Relaxed structures: P-6m2 WN(0001) on I4/mmm In(101)

4 cells of WN(0001) on 3 of In(101), with [11-20] along [1-3-1]; the film is strained by +1.3% and +0.7% in the plane and −0.6% along its normal. The learned potential PET-MAD placed the film on the substrate, for up to three pairs of terminations. DFT then relaxed up to 6 Å on each side of the interface, with the rest of the substrate held and the rest of the film rigid, and the same atoms of each slab alone.

The interface (15 In, 16 N and 16 W atoms), relaxed in r2SCAN+rVV10:
47
Lattice="4.9605 2.8819 0 -4.9605 2.8819 0 0 0 36" pbc="T T F"
In -1.653 1.05 6.532
In 1.653 1.05 6.532
In 0 3.932 6.532
In 0 0.064 9.239
In -1.653 2.946 9.239
In 1.654 2.946 9.239
In -3.307 1.969 11.87
In 0 1.969 11.87
In 3.307 1.969 11.87
In -1.667 0.987 14.603
In 1.614 1.019 14.557
In -0.014 3.892 14.613
In -1.754 1.281 17.526
In -3.235 3.862 17.486
In -0.123 4.089 17.552
W 1.107 1.732 20.01
W -1.363 3.124 19.961
W 3.645 3.084 19.992
W 1.175 4.597 19.97
N 0.332 0.252 21.405
N -2.142 1.681 21.414
N 2.797 1.682 21.408
N 0.309 3.167 21.415
W 1.131 1.704 22.804
W -1.344 3.13 22.804
W 3.624 3.128 22.807
W 1.153 4.579 22.802
N 0.315 0.251 24.231
N -2.166 1.692 24.232
N 2.792 1.694 24.229
N 0.315 3.133 24.231
W 1.14 1.69 25.658
W -1.341 3.131 25.658
W 3.62 3.131 25.658
W 1.14 4.572 25.658
N 0.317 0.248 27.013
N -2.163 1.689 27.013
N 2.797 1.689 27.013
N 0.317 3.13 27.013
W 1.148 1.69 28.558
W -1.332 3.131 28.558
W 3.629 3.131 28.558
W 1.148 4.572 28.558
N 0.326 0.251 29.674
N -2.154 1.692 29.674
N 2.806 1.692 29.674
N 0.326 3.133 29.674

The strained slab of P-6m2 WN(0001) alone (16 N and 16 W atoms), relaxed in r2SCAN+rVV10:
32
Lattice="4.9605 2.8819 0 -4.9605 2.8819 0 0 0 23.04" pbc="T T F"
W 1.123 1.691 6.687
W -1.358 3.132 6.687
W 3.603 3.132 6.687
W 1.123 4.573 6.687
N 0.318 0.251 8.086
N -2.162 1.692 8.086
N 2.799 1.691 8.086
N 0.318 3.133 8.086
W 1.122 1.691 9.476
W -1.358 3.132 9.476
W 3.602 3.132 9.476
W 1.122 4.573 9.476
N 0.283 0.251 10.915
N -2.197 1.692 10.915
N 2.764 1.692 10.915
N 0.283 3.132 10.915
W 1.107 1.691 12.335
W -1.373 3.132 12.335
W 3.587 3.132 12.335
W 1.107 4.573 12.335
N 0.284 0.25 13.69
N -2.196 1.691 13.69
N 2.764 1.691 13.69
N 0.284 3.132 13.69
W 1.116 1.692 15.235
W -1.365 3.132 15.235
W 3.596 3.132 15.235
W 1.116 4.573 15.235
N 0.293 0.253 16.351
N -2.187 1.694 16.351
N 2.773 1.694 16.351
N 0.293 3.135 16.351

The interface (15 In, 16 N and 16 W atoms), relaxed in r2SCAN+rVV10:
47
Lattice="4.9605 2.8819 0 -4.9605 2.8819 0 0 0 35.84" pbc="T T F"
In -1.653 1.05 6.642
In 1.653 1.05 6.642
In 0 3.932 6.642
In 0 0.064 9.349
In -1.653 2.946 9.349
In 1.654 2.946 9.349
In -3.307 1.969 11.98
In 0 1.969 11.98
In 3.307 1.969 11.98
In 3.372 3.737 14.692
In -3.246 3.719 14.776
In 0.049 3.724 14.755
In 1.845 2.839 17.399
In -4.787 2.828 17.713
In -1.479 2.829 17.719
N -0.613 1.395 19.633
N -3.081 2.829 19.634
N 1.871 2.829 19.645
N -0.613 4.266 19.632
W -2.264 1.387 20.855
W -4.743 2.83 20.869
W 0.217 2.83 20.853
W -2.264 4.271 20.855
N -0.61 1.388 22.29
N -3.091 2.829 22.291
N 1.869 2.829 22.284
N -0.611 4.271 22.29
W -2.268 1.389 23.703
W -4.749 2.829 23.707
W 0.212 2.83 23.703
W -2.268 4.27 23.703
N -0.615 1.388 25.108
N -3.096 2.829 25.108
N 1.865 2.829 25.108
N -0.615 4.27 25.108
W -2.263 1.391 26.553
W -4.743 2.832 26.553
W 0.218 2.832 26.553
W -2.263 4.273 26.553
N -0.609 1.391 27.915
N -3.089 2.831 27.915
N 1.871 2.831 27.915
N -0.609 4.272 27.915
W -2.267 1.393 29.336
W -4.747 2.834 29.336
W 0.213 2.834 29.336
W -2.267 4.275 29.336

The strained slab of P-6m2 WN(0001) alone (16 N and 16 W atoms), relaxed in r2SCAN+rVV10:
32
Lattice="4.9605 2.8819 0 -4.9605 2.8819 0 0 0 23.04" pbc="T T F"
N -0.604 1.385 6.701
N -3.084 2.826 6.7
N 1.877 2.826 6.701
N -0.604 4.267 6.701
W -2.265 1.385 7.808
W -4.745 2.826 7.809
W 0.215 2.826 7.809
W -2.265 4.267 7.808
N -0.61 1.385 9.338
N -3.091 2.825 9.338
N 1.87 2.825 9.338
N -0.61 4.266 9.338
W -2.265 1.385 10.705
W -4.746 2.826 10.705
W 0.215 2.826 10.705
W -2.265 4.266 10.705
N -0.612 1.385 12.12
N -3.092 2.826 12.12
N 1.868 2.826 12.12
N -0.612 4.267 12.12
W -2.259 1.388 13.566
W -4.74 2.829 13.566
W 0.221 2.829 13.566
W -2.259 4.269 13.566
N -0.606 1.387 14.927
N -3.086 2.828 14.927
N 1.875 2.828 14.927
N -0.606 4.269 14.927
W -2.264 1.39 16.348
W -4.744 2.831 16.348
W 0.217 2.831 16.348
W -2.264 4.271 16.348
